Relaxed point defects in NaGe2N3 (Cmc21)

Each is one defect in a periodic cell, named by the atoms that it adds and removes. Nearby atoms may have rearranged, and its site needn't be the most stable one. Unless it was free, the lattice is the bulk crystal's, which may come from another functional.

N in place of one Ge atom (Ge23N37Na12, charge +1), loosely relaxed in r2SCAN:
72
Lattice="-9.8733 0 0 -4.9366 8.6671 0 0 0 -10.2494" pbc="T T T"
N -7.876 4.993 -8.755
N -6.988 2.1 -8.46
N -2.926 2.082 -8.476
N -11.823 4.979 -8.476
N -12.802 7.883 -8.468
N -6.958 7.851 -8.476
N -9.904 1.487 -8.185
N -4.915 4.405 -8.199
N -9.903 7.342 -8.202
Na -9.807 3.774 -7.896
Ge -6.587 3.819 -7.851
Ge -8.266 6.675 -7.87
Na -4.938 6.695 -7.867
Ge -1.673 0.878 -7.751
Na -4.973 0.969 -7.845
Ge -3.262 3.792 -7.771
Ge -11.53 6.7 -7.754
Ge -8.254 0.904 -7.739
N -6.999 3.685 -6.004
N -7.852 6.502 -6.028
N -2.078 0.732 -5.92
N -7.88 0.79 -5.904
N -2.912 3.657 -5.932
N -11.906 6.561 -5.923
N -9.89 4.229 -5.563
N -4.976 1.386 -5.506
N -4.948 7.117 -5.523
Na -9.929 1.917 -5.281
Na -4.943 4.796 -5.284
Na -9.849 7.729 -5.324
Ge -6.638 2.016 -5.19
Ge -3.296 1.972 -5.186
Ge -11.54 4.866 -5.201
Ge -8.235 4.857 -5.23
Ge -6.631 7.699 -5.203
Ge -13.162 7.756 -5.183
N -2.888 2.1 -3.362
N -11.916 5.02 -3.369
N -7.822 5.003 -3.401
N -12.756 7.918 -3.355
N -7.057 2.188 -3.342
N -7.019 7.814 -3.349
N -9.929 1.492 -2.904
N -9.87 7.314 -2.935
Na -4.988 0.997 -2.837
Na -9.863 3.812 -2.803
N -4.91 4.384 -2.822
Na -4.926 6.714 -2.829
Ge -1.715 0.831 -2.615
Ge -8.242 0.916 -2.607
Ge -3.207 3.773 -2.589
Ge -6.625 3.855 -2.562
Ge -8.258 6.602 -2.579
Ge -11.539 6.698 -2.618
N -2.242 0.578 -0.82
N -7.826 0.799 -0.781
N -2.51 3.575 -0.827
N -11.871 6.556 -0.776
N -7.917 6.302 -0.658
N -4.984 1.684 -0.552
N -7.082 3.923 -0.645
N -4.923 7.133 -0.486
N -9.452 4.385 -0.41
Na -9.949 1.969 -0.293
Na -4.817 4.809 -0.281
Na -9.849 7.909 -0.3
Ge -3.258 1.991 -0.061
N -8.18 4.894 -0.1
Ge -13.152 7.761 -0.051
Ge -6.675 2.08 -0.032
Ge -11.306 4.934 -0.027
Ge -6.591 7.634 -0.03

N in place of one Ge atom (Ge23N37Na12, charge -1), loosely relaxed in r2SCAN:
72
Lattice="-9.8733 0 0 -4.9366 8.6671 0 0 0 -10.2494" pbc="T T T"
N -6.918 2.082 -8.502
N -2.848 2.144 -8.48
N -12.774 7.878 -8.481
N -6.97 7.913 -8.489
N -11.935 5.001 -8.448
N -7.971 4.944 -8.336
N -9.835 1.536 -8.138
N -4.959 4.402 -8.112
N -9.865 7.312 -8.062
Na -4.894 0.95 -7.946
Na -4.963 6.728 -7.941
Ge -8.173 0.916 -7.767
Ge -1.621 0.911 -7.755
Na -9.898 3.838 -7.823
Ge -6.665 3.813 -7.789
Ge -8.194 6.642 -7.775
Ge -3.326 3.776 -7.711
Ge -11.514 6.715 -7.728
N -7.783 0.746 -5.943
N -1.979 0.806 -5.919
N -6.964 3.635 -5.922
N -2.882 3.667 -5.899
N -11.92 6.529 -5.912
N -7.816 6.584 -5.907
N -4.887 1.36 -5.593
N -4.93 7.169 -5.591
N -9.849 4.262 -5.5
Na -9.794 1.944 -5.358
Na -4.963 4.845 -5.405
Na -9.844 7.708 -5.403
Ge -6.549 1.967 -5.214
Ge -3.246 1.971 -5.182
Ge -11.509 4.864 -5.165
Ge -8.167 4.887 -5.191
Ge -13.15 7.751 -5.197
Ge -6.583 7.78 -5.187
N -6.923 2.066 -3.402
N -7.782 5.018 -3.358
N -12.79 7.87 -3.361
N -6.955 7.948 -3.368
N -2.867 2.122 -3.347
N -11.896 4.984 -3.326
N -4.945 4.402 -3.088
N -9.861 7.234 -3.079
N -9.815 1.564 -2.986
Na -9.806 3.875 -2.896
Na -4.887 0.888 -2.78
Na -4.972 6.71 -2.788
Ge -3.32 3.802 -2.66
Ge -11.511 6.692 -2.662
Ge -8.164 0.907 -2.636
Ge -1.601 0.941 -2.608
Ge -6.587 3.754 -2.611
Ge -8.172 6.707 -2.586
N -6.943 3.516 -0.863
N -7.762 0.717 -0.817
N -1.866 0.902 -0.752
N -2.993 3.658 -0.802
N -11.905 6.561 -0.809
N -7.894 6.75 -0.813
N -4.859 1.239 -0.389
N -9.959 4.404 -0.383
N -4.933 7.153 -0.435
Na -9.682 1.975 -0.217
N -8.847 4.713 -0.176
Na -5.247 4.875 -0.191
Na -9.868 7.638 -0.157
Ge -3.249 1.936 -0.051
Ge -6.513 1.951 -0.102
Ge -13.169 7.77 -0.063
Ge -6.614 7.785 -0.09
Ge -11.871 4.936 -0.012

N in place of one Ge atom (Ge23N37Na12, charge -3), loosely relaxed in r2SCAN:
72
Lattice="-9.8733 0 0 -4.9366 8.6671 0 0 0 -10.2494" pbc="T T T"
N -6.948 2.134 -8.514
N -2.878 2.19 -8.494
N -12.02 5.065 -8.511
N -12.79 7.926 -8.5
N -7.043 7.954 -8.472
N -7.965 4.99 -8.255
N -9.877 1.561 -8.074
Na -4.906 0.932 -7.951
Na -9.928 3.916 -7.957
N -4.98 4.455 -8.025
Na -5.007 6.803 -7.96
N -9.917 7.311 -7.959
Ge -8.192 0.955 -7.776
Ge -6.68 3.854 -7.757
Ge -1.683 0.952 -7.744
Ge -3.311 3.844 -7.744
Ge -11.582 6.691 -7.738
Ge -8.235 6.659 -7.717
N -7.812 0.772 -5.951
N -2.046 0.833 -5.91
N -6.994 3.648 -5.893
N -2.876 3.674 -5.92
N -11.989 6.544 -5.905
N -7.857 6.615 -5.844
N -4.927 1.38 -5.609
N -4.973 7.243 -5.626
N -9.879 4.295 -5.523
Na -4.957 4.911 -5.545
Na -9.85 1.976 -5.404
Na -9.912 7.728 -5.409
Ge -6.582 1.983 -5.208
Ge -3.3 2.015 -5.176
Ge -11.542 4.884 -5.154
Ge -8.201 4.895 -5.161
Ge -13.189 7.782 -5.196
Ge -6.624 7.816 -5.169
N -6.956 2.088 -3.405
N -12.829 7.904 -3.367
N -6.985 7.958 -3.357
N -2.939 2.141 -3.343
N -4.915 4.466 -3.345
N -11.915 4.997 -3.321
N -7.82 5.008 -3.317
N -9.909 7.245 -3.095
N -9.873 1.566 -3.038
Na -9.87 3.896 -2.758
Na -5.011 6.722 -2.758
Na -4.934 0.893 -2.659
Ge -6.473 3.786 -2.679
Ge -8.214 0.946 -2.643
Ge -1.662 0.966 -2.617
Ge -3.378 3.841 -2.638
Ge -11.566 6.707 -2.625
Ge -8.222 6.721 -2.57
N -6.175 3.422 -0.969
N -7.807 0.801 -0.822
N -1.984 0.925 -0.785
N -3.165 3.707 -0.788
N -12.056 6.556 -0.833
N -7.941 6.753 -0.815
N -9.026 3.649 -0.501
N -5.008 7.299 -0.419
N -4.855 0.999 -0.193
N -8.175 4.349 -0.248
Na -9.872 1.683 -0.147
Ge -6.433 1.899 -0.101
Ge -3.348 1.982 -0.073
Ge -11.534 4.809 -0.148
Na -5.016 5.02 -0.054
Na -9.93 7.426 -0.068
Ge -13.191 7.8 -0.089
Ge -6.726 7.825 -0.095

N in place of one Ge atom (Ge23N37Na12, charge -5), loosely relaxed in r2SCAN:
72
Lattice="-9.8733 0 0 -4.9366 8.6671 0 0 0 -10.2494" pbc="T T T"
Na -4.633 5.039 -10.243
N -6.947 2.132 -8.457
N -2.877 2.195 -8.465
N -12.78 7.935 -8.465
N -7.038 7.953 -8.487
N -7.956 4.997 -8.396
N -11.998 5.06 -8.434
N -9.874 1.545 -7.974
Na -9.904 3.912 -7.977
N -4.976 4.476 -7.966
Na -4.91 0.961 -7.933
Na -5.007 6.822 -7.949
N -9.912 7.329 -7.938
Ge -6.693 3.884 -7.79
Ge -8.233 6.642 -7.768
Ge -1.702 0.948 -7.732
Ge -8.172 0.95 -7.717
Ge -3.298 3.859 -7.71
Ge -11.576 6.687 -7.719
N -7.803 0.804 -5.888
N -2.095 0.839 -5.902
N -7.033 3.678 -5.915
N -2.904 3.684 -5.877
N -11.986 6.597 -5.877
N -7.846 6.643 -5.901
N -4.965 1.434 -5.572
N -4.979 7.264 -5.608
Na -9.872 1.974 -5.482
N -9.899 4.334 -5.547
Na -4.994 4.908 -5.459
Na -9.908 7.78 -5.4
Ge -11.577 4.924 -5.16
Ge -8.202 4.949 -5.194
Ge -6.637 7.835 -5.15
Ge -3.328 2.033 -5.127
Ge -6.606 2.061 -5.123
Ge -13.197 7.815 -5.139
N -7.828 5.127 -3.392
N -7.037 7.992 -3.353
N -7.014 2.179 -3.328
N -2.963 2.168 -3.305
N -11.958 5.036 -3.347
N -12.832 7.922 -3.323
N -9.896 1.438 -3.189
Na -9.851 3.805 -3.151
N -5.015 4.484 -3.216
N -9.932 7.344 -3.067
Na -5.048 6.757 -2.714
Ge -8.238 0.981 -2.608
Na -5.011 0.999 -2.554
Ge -1.672 0.991 -2.601
Ge -3.419 3.89 -2.585
Ge -11.564 6.714 -2.594
Ge -8.263 6.746 -2.564
Ge -6.685 3.891 -2.402
N -8.489 3.424 -1.037
N -9.736 3.605 -1.017
N -5.843 3.446 -0.86
N -7.739 0.771 -0.818
N -1.942 0.885 -0.762
N -2.857 3.673 -0.8
N -11.988 6.529 -0.805
N -7.859 6.629 -0.824
N -4.956 7.298 -0.363
Ge -11.184 4.72 -0.15
N -4.836 1.01 -0.109
Ge -6.448 1.978 -0.055
Ge -3.307 1.991 -0.068
Na -9.867 7.408 -0.072
Ge -13.116 7.784 -0.078
Ge -6.697 7.778 -0.11
Na -9.762 1.668 -0.019

N in place of one Ge atom (Ge23N37Na12, charge -2, atomic moments summing to 0.7 μB), loosely relaxed in r2SCAN:
72
Lattice="-9.8733 0 0 -4.9366 8.6671 0 0 0 -10.2494" pbc="T T T"
Na -6.033 5.153 -10.18
N -6.885 2.071 -8.498
N -2.833 2.156 -8.493
N -11.936 5.007 -8.473
N -12.725 7.877 -8.477
N -6.965 7.945 -8.503
N -7.819 4.964 -8.37
N -9.803 1.555 -8.127
N -4.939 4.407 -8.071
Na -4.865 0.918 -7.967
Na -4.922 6.742 -7.963
N -9.827 7.288 -8.007
Na -9.818 3.904 -7.903
Ge -8.142 0.909 -7.767
Ge -1.599 0.934 -7.767
Ge -8.143 6.621 -7.768
Ge -6.623 3.785 -7.737
Ge -3.298 3.79 -7.723
Ge -11.486 6.688 -7.727
N -7.762 0.731 -5.94
N -1.959 0.817 -5.931
N -6.956 3.603 -5.89
N -2.859 3.66 -5.906
N -11.906 6.516 -5.906
N -7.777 6.58 -5.896
N -4.864 1.341 -5.614
N -4.906 7.177 -5.624
N -9.827 4.277 -5.532
Na -4.949 4.856 -5.453
Na -9.77 1.96 -5.402
Na -9.822 7.683 -5.403
Ge -6.522 1.936 -5.2
Ge -3.234 1.973 -5.188
Ge -11.492 4.852 -5.158
Ge -8.144 4.882 -5.183
Ge -13.13 7.74 -5.192
Ge -6.55 7.79 -5.199
N -6.887 2.031 -3.397
N -2.868 2.122 -3.352
N -7.769 5.013 -3.361
N -12.781 7.842 -3.355
N -6.938 7.965 -3.393
N -11.881 4.961 -3.317
N -4.964 4.376 -3.193
N -9.838 7.217 -3.053
N -9.789 1.544 -3.045
Na -9.759 3.86 -2.847
Na -4.866 0.864 -2.748
Ge -3.357 3.804 -2.672
Na -4.989 6.664 -2.713
Ge -8.148 0.891 -2.636
Ge -1.578 0.961 -2.631
Ge -6.572 3.735 -2.606
Ge -11.497 6.67 -2.641
Ge -8.129 6.707 -2.585
N -7.05 3.453 -0.903
N -7.708 6.729 -0.856
N -7.738 0.699 -0.823
N -1.84 0.983 -0.772
N -3.178 3.665 -0.812
N -11.916 6.54 -0.804
N -10.141 4.24 -0.505
N -4.856 1.152 -0.353
N -4.911 7.179 -0.382
Na -9.583 2.024 -0.221
Ge -6.49 1.946 -0.12
Ge -3.279 1.954 -0.062
Ge -11.939 4.875 -0.057
Na -9.769 7.501 -0.13
Ge -13.133 7.761 -0.061
Ge -6.572 7.887 -0.111
N -9.365 5.039 -0.026

N in place of one Ge atom (Ge23N37Na12, charge -4, atomic moments summing to 0.6 μB), loosely relaxed in r2SCAN:
72
Lattice="-9.8733 0 0 -4.9366 8.6671 0 0 0 -10.2494" pbc="T T T"
N -6.943 2.144 -8.487
N -2.865 2.203 -8.468
N -12.764 7.948 -8.471
N -7.028 7.955 -8.475
N -7.959 5 -8.393
N -12.028 5.091 -8.425
N -9.871 1.551 -7.977
Na -9.907 3.915 -7.999
N -4.981 4.476 -7.982
Na -4.906 0.963 -7.935
Na -4.976 6.835 -7.938
N -9.893 7.335 -7.937
Ge -6.699 3.886 -7.795
Ge -8.166 0.967 -7.734
Ge -1.695 0.95 -7.72
Ge -3.314 3.855 -7.706
Ge -8.218 6.638 -7.748
Ge -11.559 6.717 -7.702
N -7.779 0.792 -5.914
N -2.074 0.832 -5.89
N -7 3.668 -5.918
N -2.878 3.688 -5.883
N -11.961 6.59 -5.868
N -7.819 6.621 -5.878
N -4.926 1.416 -5.571
N -4.951 7.265 -5.601
Na -9.851 1.967 -5.485
N -9.868 4.323 -5.534
Na -4.965 4.926 -5.493
Na -9.869 7.76 -5.38
Ge -6.576 2.033 -5.169
Ge -11.54 4.915 -5.154
Ge -8.172 4.923 -5.181
Ge -3.296 2.035 -5.128
Ge -13.171 7.815 -5.143
Ge -6.611 7.825 -5.145
N -6.965 2.158 -3.366
N -7.778 5.051 -3.355
N -2.92 2.166 -3.301
N -4.901 4.489 -3.268
N -11.89 5.024 -3.324
N -12.773 7.93 -3.331
N -7.001 7.964 -3.343
N -9.868 1.416 -3.2
Na -9.81 3.776 -3.109
N -9.869 7.284 -3.054
Na -4.985 6.772 -2.726
Na -4.953 0.939 -2.61
Ge -8.209 0.984 -2.622
Ge -1.642 0.969 -2.602
Ge -6.495 3.853 -2.576
Ge -3.337 3.883 -2.584
Ge -11.522 6.717 -2.606
Ge -8.2 6.702 -2.539
N -10.057 3.509 -0.949
N -8.844 3.45 -0.923
N -6.114 3.528 -0.876
N -7.752 0.806 -0.823
N -1.978 0.891 -0.774
N -11.988 6.579 -0.812
N -7.843 6.612 -0.794
N -3.034 3.75 -0.741
N -4.955 7.345 -0.382
N -4.847 1.064 -0.157
Ge -6.449 1.981 -0.084
Ge -3.308 2.015 -0.064
Ge -11.422 4.845 -0.054
Na -9.841 7.437 -0.068
Ge -13.122 7.817 -0.075
Ge -6.706 7.79 -0.098
Na -9.811 1.546 -0.014
Na -4.897 5.072 -0.003

Na in place of one N atom (Ge24N35Na13, charge +2), loosely relaxed in r2SCAN:
72
Lattice="-9.8733 0 0 -4.9366 8.6671 0 0 0 -10.2494" pbc="T T T"
Na -9.915 2.9 -8.644
N -7.279 2.15 -8.508
N -2.573 2.161 -8.513
N -11.972 5.041 -8.479
N -7.767 5.043 -8.481
N -12.832 7.888 -8.498
N -6.927 7.89 -8.503
N -4.937 4.17 -8.209
N -9.875 7.227 -8.114
Na -4.946 0.936 -7.983
Na -4.95 6.534 -7.987
Ge -8.331 0.822 -7.686
Ge -1.55 0.814 -7.682
Ge -6.624 3.755 -7.73
Ge -3.249 3.757 -7.729
Ge -11.591 6.744 -7.737
Ge -8.158 6.743 -7.737
Na -9.868 4.823 -7.628
N -7.865 0.734 -5.897
N -2.015 0.73 -5.895
N -6.979 3.633 -5.905
N -2.895 3.634 -5.905
N -11.904 6.525 -5.908
N -7.844 6.526 -5.908
N -4.936 1.354 -5.663
N -4.937 7.103 -5.639
N -9.873 4.191 -5.516
Na -4.933 4.792 -5.325
Na -9.867 7.727 -5.334
Na -9.869 1.921 -5.22
Ge -6.578 1.945 -5.198
Ge -3.297 1.946 -5.195
Ge -11.539 4.834 -5.157
Ge -8.207 4.833 -5.157
Ge -13.171 7.694 -5.175
Ge -6.576 7.693 -5.172
N -6.952 2.069 -3.369
N -2.92 2.07 -3.367
N -12.79 7.839 -3.355
N -6.954 7.838 -3.353
N -11.91 4.973 -3.34
N -7.836 4.973 -3.34
N -9.873 1.488 -2.969
N -4.936 4.362 -2.991
N -9.874 7.284 -2.998
Na -9.879 3.836 -2.785
Na -4.939 6.657 -2.766
Ge -8.197 0.863 -2.663
Na -4.941 0.923 -2.669
Ge -1.674 0.863 -2.661
Ge -6.592 3.759 -2.628
Ge -3.28 3.759 -2.626
Ge -11.524 6.661 -2.626
Ge -8.223 6.661 -2.626
N -7.823 0.734 -0.82
N -2.043 0.736 -0.817
N -7.001 3.615 -0.805
N -2.868 3.616 -0.804
N -11.898 6.531 -0.792
N -7.848 6.531 -0.794
Na -9.863 1.911 -0.678
N -4.936 7.093 -0.433
N -9.871 4.202 -0.312
Na -4.93 4.759 -0.266
N -4.934 1.346 -0.223
Na -9.87 7.695 -0.213
Ge -11.555 4.859 -0.058
Ge -8.188 4.857 -0.058
Ge -13.16 7.724 -0.096
Ge -6.587 7.723 -0.099
Ge -6.634 1.955 -0.035
Ge -3.234 1.954 -0.033

Na in place of one N atom (Ge24N35Na13, charge +4), loosely relaxed in r2SCAN:
72
Lattice="-9.8733 0 0 -4.9366 8.6671 0 0 0 -10.2494" pbc="T T T"
Ge -6.657 2.011 -10.238
Na -6.809 5.109 -8.928
N -2.883 2.093 -8.501
N -11.909 5.019 -8.528
N -6.976 7.826 -8.47
N -12.687 7.949 -8.47
N -7.07 2.248 -8.399
N -9.877 7.086 -8.252
Na -4.965 0.746 -8.211
N -9.879 1.505 -8.074
N -4.901 4.32 -8.053
Na -9.794 3.824 -7.993
Na -4.826 6.75 -7.897
Ge -1.649 0.902 -7.763
Ge -3.172 3.79 -7.772
Ge -8.223 0.922 -7.696
Ge -11.582 6.661 -7.725
Ge -8.33 7.1 -7.471
Ge -5.927 3.111 -7.196
N -2.258 0.667 -6
N -5.092 1.749 -5.95
N -7.868 0.765 -5.862
N -2.851 3.679 -5.947
N -11.904 6.575 -5.903
N -7.869 6.556 -5.806
N -6.953 3.677 -5.732
N -9.879 4.235 -5.619
N -4.948 7.191 -5.632
Na -9.966 1.914 -5.421
Ge -3.328 2.027 -5.279
Na -4.866 4.939 -5.286
Na -10.009 7.939 -5.262
Ge -11.507 4.885 -5.197
Ge -13.185 7.752 -5.152
Ge -6.561 7.774 -5.155
Ge -8.272 4.837 -5.14
Ge -6.75 1.962 -5.029
N -3.006 2.077 -3.434
N -11.902 5.005 -3.375
N -6.937 7.894 -3.352
N -12.813 7.9 -3.329
N -6.934 2.055 -3.221
N -7.938 4.961 -3.218
N -9.91 1.483 -3.054
N -4.915 4.468 -2.999
N -9.918 7.36 -3.022
Na -10.016 3.717 -2.93
Ge -1.701 0.927 -2.653
Ge -3.275 3.79 -2.683
Ge -8.251 6.786 -2.707
Na -4.945 6.753 -2.68
Ge -8.278 0.892 -2.557
Na -4.952 0.948 -2.567
Ge -6.517 3.792 -2.644
Ge -11.565 6.698 -2.642
N -2.866 3.614 -0.861
N -2.128 0.736 -0.833
N -6.923 3.713 -0.776
Ge -8.404 4.797 -0.816
N -11.95 6.554 -0.813
N -7.902 6.564 -0.846
N -7.908 0.807 -0.725
N -4.997 1.383 -0.301
N -9.929 4.149 -0.319
Na -4.788 4.796 -0.343
N -4.97 7.097 -0.29
Na -9.909 7.703 -0.299
Na -9.968 1.867 -0.166
Ge -3.308 1.982 -0.069
Ge -11.591 4.88 -0.104
Ge -6.639 7.753 -0.094
Ge -13.169 7.768 -0.025

Na in place of one N atom (Ge24N35Na13, charge -2), loosely relaxed in r2SCAN:
72
Lattice="-9.8733 0 0 -4.9366 8.6671 0 0 0 -10.2494" pbc="T T T"
Ge -8.525 4.729 -10.15
Na -6.301 5.625 -9.383
N -2.845 2.144 -8.503
N -11.808 4.996 -8.503
N -12.922 7.821 -8.463
N -6.944 7.926 -8.5
N -6.824 1.939 -8.418
N -9.815 1.598 -8.07
N -4.926 4.385 -8.104
N -9.972 7.504 -7.929
Ge -1.606 0.924 -7.771
Na -4.831 1.041 -7.798
Ge -3.247 3.831 -7.779
Na -9.762 3.906 -7.796
Ge -8.339 6.58 -7.82
Ge -11.562 6.729 -7.76
Ge -8.173 0.882 -7.746
Ge -6.755 3.799 -7.732
Na -4.94 6.746 -7.641
N -7.81 0.733 -5.898
N -2.007 0.787 -5.929
N -2.855 3.65 -5.944
N -12.01 6.512 -5.94
N -7.884 6.607 -5.853
N -6.942 3.612 -5.808
N -4.909 1.346 -5.461
N -9.845 4.282 -5.496
Na -9.829 1.946 -5.411
Na -4.931 4.791 -5.372
N -4.97 7.142 -5.406
Na -9.913 7.699 -5.406
Ge -3.249 1.98 -5.203
Ge -11.527 4.878 -5.198
Ge -8.155 4.904 -5.167
Ge -6.579 1.946 -5.129
Ge -13.167 7.747 -5.136
Ge -6.652 7.769 -5.145
N -2.845 2.135 -3.384
N -11.964 5.026 -3.387
N -6.951 2.058 -3.297
N -7.793 5.01 -3.332
N -12.756 7.879 -3.318
N -7.022 7.93 -3.312
N -9.842 1.48 -3.067
Na -9.867 3.802 -3.03
N -4.943 4.38 -3.003
N -9.881 7.26 -3.023
Na -4.983 6.715 -2.863
Na -4.885 0.9 -2.822
Ge -3.274 3.788 -2.66
Ge -8.208 0.887 -2.584
Ge -1.628 0.933 -2.64
Ge -6.608 3.764 -2.589
Ge -11.521 6.666 -2.597
Ge -8.229 6.664 -2.562
N -10.03 4.346 -0.885
N -1.992 0.889 -0.807
N -6.977 3.655 -0.768
N -2.95 3.657 -0.817
N -11.989 6.557 -0.781
N -7.859 6.57 -0.758
N -7.881 0.777 -0.744
N -4.933 1.34 -0.475
Na -4.823 4.776 -0.528
N -5.02 7.14 -0.48
Na -9.855 2.065 -0.209
Ge -3.307 1.996 -0.064
Ge -11.563 4.854 -0.121
Na -9.901 7.694 -0.106
Ge -13.241 7.751 -0.057
Ge -6.67 7.871 -0.111
Ge -6.584 1.974 -0.019

Na in place of one N atom (Ge24N35Na13, charge -4), loosely relaxed in r2SCAN:
72
Lattice="-9.8733 0 0 -4.9366 8.6671 0 0 0 -10.2494" pbc="T T T"
Ge -8.14 4.95 -10.196
N -6.753 2.054 -8.49
N -2.8 2.189 -8.496
N -11.775 5.01 -8.455
N -6.992 7.569 -8.518
N -12.852 7.859 -8.476
Na -9.509 3.954 -8.284
N -9.725 1.594 -8.097
N -5.033 4.58 -8.128
Ge -1.567 0.718 -7.98
N -9.92 7.573 -7.954
Ge -6.811 4.034 -7.878
Ge -8.407 6.376 -7.852
Ge -8.066 0.95 -7.799
Na -4.782 1.106 -7.824
Ge -3.404 3.917 -7.847
Ge -11.489 6.761 -7.77
Na -4.962 6.783 -7.819
Na -10.998 3.017 -6.995
N -7.695 0.742 -5.951
N -1.906 0.872 -5.997
N -6.924 3.648 -5.888
N -2.932 3.74 -5.916
N -11.932 6.551 -5.927
N -7.876 6.639 -5.857
N -4.849 1.369 -5.483
N -9.879 4.231 -5.481
N -4.916 7.204 -5.503
Na -9.872 7.749 -5.484
Na -4.972 4.866 -5.446
Na -9.635 1.856 -5.254
Ge -8.169 4.899 -5.263
Ge -6.515 2.004 -5.205
Ge -3.201 2.017 -5.21
Ge -13.112 7.778 -5.186
Ge -6.611 7.826 -5.238
Ge -11.538 4.922 -5.146
N -6.919 2.081 -3.376
N -2.811 2.173 -3.367
N -7.794 5.012 -3.416
N -6.951 7.972 -3.399
N -11.903 5.052 -3.321
N -12.746 7.898 -3.342
N -4.91 4.421 -3.088
N -9.851 7.299 -3.111
N -9.805 1.538 -2.977
Na -4.851 0.94 -2.87
Na -9.823 3.868 -2.856
Na -4.952 6.737 -2.894
Ge -6.569 3.796 -2.677
Ge -8.176 6.708 -2.719
Ge -8.151 0.914 -2.599
Ge -1.604 0.942 -2.613
Ge -3.27 3.833 -2.619
Ge -11.477 6.725 -2.602
N -6.945 3.626 -0.894
N -7.769 6.585 -0.946
N -7.757 0.772 -0.785
N -1.967 0.813 -0.786
N -2.934 3.733 -0.778
N -11.834 6.597 -0.766
N -9.842 4.274 -0.577
N -4.897 7.209 -0.59
N -4.847 1.371 -0.538
Na -9.786 1.962 -0.258
Na -5.005 4.894 -0.229
Ge -6.495 2.006 -0.079
Ge -3.225 2.012 -0.053
Ge -11.458 4.873 -0.079
Na -9.745 7.73 -0.101
Ge -6.58 7.725 -0.084
Ge -13.138 7.765 -0.071

Na in place of one N atom (Ge24N35Na13, charge +1, atomic moments summing to 0.8 μB), loosely relaxed in r2SCAN:
72
Lattice="-9.8733 0 0 -4.9366 8.6671 0 0 0 -10.2494" pbc="T T T"
Na -10.047 2.882 -8.64
N -6.898 2.098 -8.48
N -2.911 2.109 -8.48
N -11.914 4.979 -8.474
N -7.805 4.985 -8.48
N -12.784 7.897 -8.497
N -6.984 7.881 -8.506
N -4.929 4.437 -8.106
N -9.875 7.179 -8.107
Na -4.921 0.855 -7.911
Na -4.946 6.72 -7.917
Ge -8.242 0.929 -7.753
Ge -1.65 0.868 -7.713
Ge -6.562 3.783 -7.742
Ge -3.299 3.784 -7.736
Ge -11.593 6.712 -7.745
Ge -8.16 6.702 -7.743
Na -9.853 4.777 -7.567
N -7.818 0.726 -5.919
N -2.087 0.705 -5.892
N -6.981 3.624 -5.92
N -2.89 3.619 -5.914
N -11.921 6.502 -5.914
N -7.835 6.498 -5.909
N -4.941 1.334 -5.585
N -4.941 7.122 -5.573
N -9.875 4.173 -5.457
Na -4.93 4.81 -5.361
Na -9.872 7.693 -5.35
Na -9.879 1.87 -5.28
Ge -6.59 1.943 -5.195
Ge -3.298 1.943 -5.181
Ge -13.159 7.719 -5.187
Ge -6.596 7.705 -5.168
Ge -11.551 4.82 -5.147
Ge -8.198 4.814 -5.146
N -6.971 2.084 -3.366
N -2.899 2.083 -3.355
N -12.77 7.849 -3.359
N -11.922 4.971 -3.33
N -7.826 4.969 -3.33
N -6.971 7.844 -3.341
N -9.869 1.472 -2.977
N -4.936 4.373 -3.01
N -9.873 7.249 -3.017
Na -4.94 0.896 -2.805
Na -9.879 3.817 -2.815
Na -4.935 6.676 -2.788
Ge -8.19 0.864 -2.65
Ge -1.672 0.866 -2.643
Ge -6.582 3.759 -2.622
Ge -3.291 3.76 -2.617
Ge -11.527 6.658 -2.625
Ge -8.222 6.653 -2.619
N -7.815 0.747 -0.804
N -2.022 0.756 -0.79
N -6.977 3.625 -0.797
N -2.894 3.633 -0.793
N -11.898 6.53 -0.79
N -7.848 6.523 -0.788
Na -9.839 1.875 -0.655
N -4.922 1.328 -0.464
N -4.933 7.131 -0.446
N -9.873 4.177 -0.348
Na -4.932 4.815 -0.219
Na -9.868 7.696 -0.211
Ge -6.565 1.949 -0.066
Ge -3.282 1.951 -0.062
Ge -8.196 4.839 -0.061
Ge -11.548 4.852 -0.068
Ge -13.149 7.737 -0.076
Ge -6.593 7.73 -0.081
